Relaxed structures from a DFT study of N on O's site in amorphous In-Ga-Zn oxide (In:Ga:Zn = 1:2:1)

They can include metastable forms and reference structures, such as a clean host or a free molecule. Learned potentials proposed many of the starting structures, and made any amorphous part.

A periodic cell (Ga36In18NO98Zn18, charge -1), relaxed in HSE06:
171
Lattice="12.8074 0 0 0 12.8074 0 0 0 12.8074" pbc="T T T"
O 10.023 0.179 0.087
Ga 12.495 8.213 0.18
O 4.15 8.504 0.191
Ga 1.642 5.51 0.334
O 8.484 2.609 0.362
Zn 5.93 9.528 0.418
Ga 8.33 12.296 0.519
O 11.381 9.676 0.595
O 7.006 6.583 0.695
O 8.498 10.426 0.7
O 5.506 11.432 0.673
O 0.343 12.597 0.733
O 2.59 1.86 0.752
Ga 11.288 5.072 0.804
In 4.759 6.415 0.809
O 5.548 1.719 1.209
O 11.448 7.054 1.245
Zn 12.05 1.614 1.258
O 1.077 9.164 1.374
O 0.272 4.949 1.507
Ga 1.964 0.344 1.585
In 4.074 3.122 1.622
O 2.773 6.353 1.618
O 9.721 4.905 1.829
Ga 9.158 3.133 1.982
O 5.268 4.783 2.05
Zn 8.295 6.21 1.988
In 12.433 10.777 1.958
O 7.814 0.051 2.164
O 6.566 8.985 2.181
Ga 8.27 9.568 2.338
In 5.661 12.651 2.424
O 10.661 2.294 2.635
O 3.41 12.602 2.609
In 2.359 8.041 2.693
O 0.667 1.284 2.806
O 11.198 12.247 2.843
Ga 10.978 7.753 2.857
O 9.109 7.904 2.855
O 7.917 2.968 3.294
Zn 0.413 5.551 3.343
Zn 9.376 12.602 3.311
O 3.33 9.723 3.365
O 3.187 2.866 3.503
O 11.581 9.367 3.468
O 4.604 7.157 3.589
O 0.947 11.52 3.556
Ga 5.617 5.538 3.66
O 8.976 10.584 3.737
O 7.451 5.805 3.846
Ga 1.428 2.556 3.91
In 5.293 9.117 3.862
Ga 2.749 11.401 3.865
O 6.151 11.056 3.991
O 11.684 6.582 4.121
Ga 12.455 12.773 4.067
O 5.74 1.048 4.229
Ga 11.316 2.949 4.21
O 0.143 3.818 4.173
O 1.665 6.813 4.367
Ga 7.419 1.694 4.542
Zn 8.269 4.26 4.733
Zn 8.248 7.349 4.73
Ga 10.732 10.059 4.947
O 8.864 0.638 5.02
O 11.812 1.389 5.084
O 10.182 4.147 5.075
O 4.743 4.85 5.101
Zn 3.438 6.285 5.056
In 3.987 1.74 5.16
O 6.977 8.685 5.209
Ga 7.748 10.446 5.151
O 3.578 12.28 5.316
O 1.84 1.736 5.503
Ga 10.868 5.759 5.582
O 11.664 11.551 5.593
Zn 5.266 11.489 5.709
O 7.177 3.057 5.865
O 1.495 9.414 5.918
O 9.588 6.976 6.065
In 0.456 7.54 6.072
O 4.591 9.542 6.075
O 9.292 9.838 6.125
O 11.678 8.942 6.356
In 10.486 0.605 6.544
O 6.995 11.453 6.494
O 12.309 5.715 6.684
Ga 0.117 10.495 6.744
O 3.936 7.117 6.79
O 1.206 11.999 6.835
Ga 0.951 1.007 6.942
Ga 2.986 8.833 6.924
O 4.476 2.593 6.956
In 5.651 4.344 6.952
O 6.801 6.127 6.977
In 5.983 8.069 7.046
Zn 3.047 11.773 7.14
Ga 9.818 8.453 7.243
Zn 7.718 2.402 7.591
O 9.655 2.288 7.663
O 12.158 1.109 7.77
O 1.852 4.774 7.946
O 1.7 7.588 7.851
Ga 7.798 12 7.991
O 9.592 12.224 8.021
Zn 3.042 3.261 8.149
O 8.005 8.076 8.217
O 2.058 1.57 8.293
Ga 0.096 5.011 8.313
Ga 3.047 6.218 8.258
O 3.059 10.122 8.279
O 4.609 12.236 8.269
Ga 7.961 6.057 8.431
O 7.262 4.038 8.554
O 4.441 4.937 8.61
O 9.759 5.658 8.665
O 0.073 10.18 8.665
O 7.392 0.858 8.787
Zn 10.149 3.768 8.791
O 5.302 8.768 8.879
O 10.368 8.72 8.977
Ga 4.973 10.587 9.082
Zn 9.397 1.069 9.224
O 12.074 3.626 9.394
O 6.996 11.02 9.389
In 3.465 0.746 9.538
O 12.486 6.323 9.467
Ga 1.721 10.439 9.512
Zn 12.537 1.529 9.568
In 8.118 9.291 9.97
Ga 11.545 9.874 9.969
O 3.098 6.719 10.072
O 2.075 12.089 10.138
O 3.466 2.843 10.198
O 7.64 5.839 10.345
In 10.596 6.879 10.258
In 1.129 7.421 10.338
Zn 6.525 0.05 10.351
Ga 7.592 3.969 10.385
O 9.154 3.025 10.477
O 10.742 0.968 10.555
In 4.489 4.613 10.735
In 4.469 8.229 10.823
O 9.875 10.631 10.764
O 1.995 9.242 10.863
O 4.506 10.432 10.86
O 4.778 0.415 11.093
O 11.987 8.428 11.088
O 12.367 11.362 11.096
O 0.789 1.339 11.157
Ga 12.103 4.048 11.272
O 6.24 3.34 11.437
O 9.054 7.895 11.401
O 6.606 8.727 11.444
Ga 10.763 12.149 11.447
O 1.048 4.49 11.584
O 5.285 6.337 11.563
Ga 1.041 12.366 11.718
In 2.135 2.765 11.79
O 11.039 5.487 11.772
Ga 7.266 6.991 11.758
O 7.446 0.433 11.989
Ga 9.948 2.136 12.01
Ga 4.316 11.783 12.133
O 1.061 7.101 12.397
Zn 9.784 9.391 12.437
Ga 6.751 2.038 12.705
O 3.395 4.418 12.725
N 11.435 3.034 12.769
Zn 2.453 9.58 12.776
O 2.569 11.652 12.776
